Relaxed structures: CuIn5S4Se4

In CuIn5S4Se4, one Se atom in 8 was replaced by P or Sb. All runs used one cell of 28 atoms, in which the atoms and the lattice relaxed.

CuIn5S4Se4 (P-42m), relaxed in r2SCAN+rVV10:
{"group": "P-42m", "cell": {"a": 5.674, "c": 11.211}, "sites": [["Cu", "1a", 0, 0, 0], ["In", "1b", 0.5, 0.5, 0.5], ["In", "4m", 0, 0.5, 0.2258], ["S", "4n", 0.2509, 0.2509, 0.101], ["Se", "4n", 0.2243, 0.2243, 0.6217]]}

P substituting for Se in CuIn5S4Se4 (P-42m), 1 in 8, relaxed in r2SCAN:
28
Lattice="-5.6818 5.6818 0 -5.7 -5.7 -0.0134 5.7039 0.0222 11.3537" pbc="T T T"
Cu -5.699 -0.017 0.012
Cu 0.005 0.005 0.025
S -4.299 -1.399 1.195
S -7.081 1.383 1.195
S -1.391 1.433 1.171
S -4.248 4.291 1.171
In -2.818 0.002 2.571
In -5.68 2.864 2.571
In -5.595 -2.947 2.664
In -8.628 0.087 2.664
Se -6.97 -1.288 4.229
P -4.484 -4.484 4.308
Se -1.302 -1.302 4.292
Se -4.373 1.308 4.272
In -2.952 -2.952 5.538
In -2.804 2.878 5.641
Se -1.295 -4.364 7.051
Se -4.364 -1.295 7.051
Se 1.309 -1.272 7.063
Se -1.272 1.309 7.063
In 0.004 -2.835 8.743
In -2.835 0.004 8.743
In 2.874 0.027 8.751
In 0.027 2.874 8.751
S -1.393 -1.393 10.168
S -4.266 1.416 10.167
S 1.416 1.416 10.169
S -1.388 4.294 10.177

P substituting for Se in CuIn5S4Se4 (P-42m), 1 in 8, relaxed in PBEsol:
28
Lattice="-5.6211 5.6211 0 -5.6245 -5.6245 -0.0182 5.6407 0.0196 11.1998" pbc="T T T"
Cu -5.632 -0.01 0.005
Cu 0.004 0.004 0.017
S -4.227 -1.403 1.132
S -7.024 1.394 1.132
S -1.397 1.442 1.107
S -4.179 4.224 1.107
In -2.784 0.006 2.531
In -5.615 2.837 2.531
In -5.529 -2.911 2.622
In -8.532 0.092 2.622
Se -6.843 -1.222 4.195
Se -4.358 1.263 4.243
P -4.465 -4.465 4.283
Se -1.245 -1.245 4.264
In -2.912 -2.912 5.466
In -2.771 2.851 5.564
Se -1.228 -4.342 6.919
Se -4.342 -1.228 6.919
Se 1.261 -1.211 6.928
Se -1.211 1.261 6.928
In 0.015 -2.792 8.627
In -2.792 0.015 8.627
In 2.845 0.028 8.637
In 0.028 2.845 8.637
S -1.395 -1.395 10.076
S -4.188 1.433 10.072
S 1.422 1.422 10.078
S -1.393 4.228 10.086

P substituting for Se in CuIn5S4Se4 (P-42m), 1 in 8, relaxed in r2SCAN+rVV10:
28
Lattice="-5.6495 5.6495 0 -5.6569 -5.6569 -0.0153 5.6683 0.0188 11.2098" pbc="T T T"
Cu -5.659 -0.01 0.007
Cu 0.004 0.004 0.026
S -4.245 -1.41 1.142
S -7.06 1.404 1.142
S -1.408 1.452 1.123
S -4.197 4.242 1.123
In -2.799 0.004 2.526
In -5.645 2.85 2.526
In -5.558 -2.922 2.618
In -8.572 0.092 2.618
Se -6.9 -1.25 4.185
Se -1.278 -1.278 4.25
Se -4.361 1.288 4.228
P -4.467 -4.467 4.262
In -2.931 -2.931 5.472
In -2.785 2.865 5.568
Se -1.262 -4.351 6.948
Se -4.351 -1.263 6.948
Se 1.286 -1.246 6.959
Se -1.246 1.286 6.959
In 0.009 -2.814 8.644
In -2.814 0.009 8.644
In 2.856 0.024 8.653
In 0.024 2.856 8.653
S -1.405 -1.405 10.069
S -4.212 1.438 10.07
S 1.432 1.432 10.075
S -1.404 4.245 10.083

Sb substituting for Se in CuIn5S4Se4 (P-42m), 1 in 8, relaxed in r2SCAN:
28
Lattice="-5.7457 5.7457 0 -5.6886 -5.6886 -0.0609 5.7765 0.0308 11.4887" pbc="T T T"
Cu -0.012 -0.012 0.029
S -1.457 1.433 1.11
S -4.313 4.288 1.11
S -4.315 -1.357 1.151
S -7.102 1.431 1.151
In -5.696 -2.882 2.533
In -8.628 0.05 2.533
In -2.863 0.036 2.56
In -5.71 2.883 2.56
Se -6.979 -1.233 4.185
Se -1.287 -1.287 4.261
Se -4.379 1.367 4.294
Sb 1.105 1.105 4.486
In -2.854 -2.854 5.745
In -2.81 2.936 5.687
Se -1.176 -4.311 7.155
Se 1.396 -1.28 7.161
Se -4.311 -1.176 7.155
Se -1.28 1.396 7.161
In 0.093 -2.804 8.897
In 2.946 0.044 8.864
In -2.804 0.093 8.897
In 0.044 2.946 8.864
S 1.465 1.465 10.228
S -1.328 -1.328 10.262
S -4.237 1.509 10.312
S -1.386 4.359 10.279
Cu 0.076 0.076 11.452

Sb substituting for Se in CuIn5S4Se4 (P-42m), 1 in 8, relaxed in PBEsol:
28
Lattice="-5.6762 5.6762 0 -5.6169 -5.6169 -0.0614 5.7064 0.0302 11.3431" pbc="T T T"
Cu -0.014 -0.014 0.014
S -1.458 1.435 1.046
S -4.241 4.218 1.046
S -4.24 -1.367 1.093
S -7.043 1.436 1.093
In -5.625 -2.857 2.497
In -2.829 0.039 2.519
In -8.534 0.051 2.497
In -5.637 2.847 2.519
Se -6.851 -1.175 4.151
Se -1.227 -1.227 4.233
Se -4.361 1.316 4.269
Sb 1.042 1.042 4.478
In -2.772 2.904 5.608
In -2.816 -2.816 5.678
Se -1.114 -4.291 7.032
Se 1.344 -1.226 7.036
Se -4.291 -1.114 7.032
Se -1.226 1.344 7.036
In 0.097 -2.768 8.794
In 2.913 0.048 8.753
In -2.768 0.097 8.794
In 0.048 2.913 8.753
S 1.467 1.467 10.145
S -1.337 -1.337 10.183
S -4.159 1.517 10.237
S -1.392 4.285 10.192
Cu 0.071 0.071 11.308

Sb substituting for Se in CuIn5S4Se4 (P-42m), 1 in 8, relaxed in r2SCAN+rVV10:
28
Lattice="-5.7089 5.7089 0 -5.6449 -5.6449 -0.0589 5.7344 0.0255 11.3529" pbc="T T T"
Cu -0.016 -0.016 0.029
S -4.258 -1.371 1.108
S -1.474 1.447 1.063
S -7.08 1.45 1.108
S -4.261 4.235 1.063
In -5.66 -2.859 2.495
In -8.568 0.049 2.495
In -2.843 0.038 2.52
In -5.671 2.865 2.52
Se -1.254 -1.254 4.223
Se -6.904 -1.195 4.151
Se -4.364 1.344 4.256
Sb 1.08 1.08 4.444
In -2.789 2.92 5.619
In -2.83 -2.83 5.679
Se -1.145 -4.301 7.055
Se 1.365 -1.261 7.066
Se -4.301 -1.145 7.055
Se -1.261 1.365 7.066
In 0.092 -2.79 8.807
In 2.924 0.041 8.765
In -2.79 0.092 8.807
In 0.041 2.924 8.765
S 1.476 1.476 10.135
S -1.342 -1.342 10.172
S -4.188 1.521 10.229
S -1.405 4.304 10.186
Cu 0.077 0.077 11.322
